Relaxed surfaces of PdHf2S6 (P-3m1)

Miller indices refer to the conventional cell with roughly a = 3.6 Å, c = 17.0 Å. A slab's termination, or an adsorbate's site, needn't be the most stable one. Unless it was free, the lattice is the bulk crystal's, which may come from another functional.

A (0001) slab (2 Hf, 1 Pd and 6 S atoms), relaxed in r2SCAN+rVV10:
9
Lattice="3.5943 0 0 -1.7972 3.1128 0 0 0 29.0004" pbc="T T F"
S 1.797 1.038 7.5
Hf 0 0 8.954
S 0 2.075 10.409
S 1.797 1.038 13.294
Pd 0 0 14.5
S 0 2.075 15.706
S 1.797 1.038 18.591
Hf 0 0 20.046
S 0 2.075 21.5

A (0001) slab (4 Hf, 2 Pd and 12 S atoms), relaxed in r2SCAN+rVV10 with the first 10 atoms held:
18
Lattice="3.5943 0 0 -1.7972 3.1128 0 0 0 45.9949" pbc="T T F"
Pd 0 0 14.5
S 0 2.075 15.706
S 1.797 1.038 18.591
Hf 0 0 20.046
S 0 2.075 21.5
S 1.797 1.038 24.495
Hf 0 0 25.949
S 0 2.075 27.403
S 1.797 1.038 30.289
Pd 0 0 31.495
S 1.797 1.038 7.5
Hf 0 0 8.954
S 0 2.075 10.409
S 1.797 1.038 13.294
S 0 2.075 32.701
S 1.797 1.038 35.586
Hf 0 0 37.041
S 0 2.075 38.495
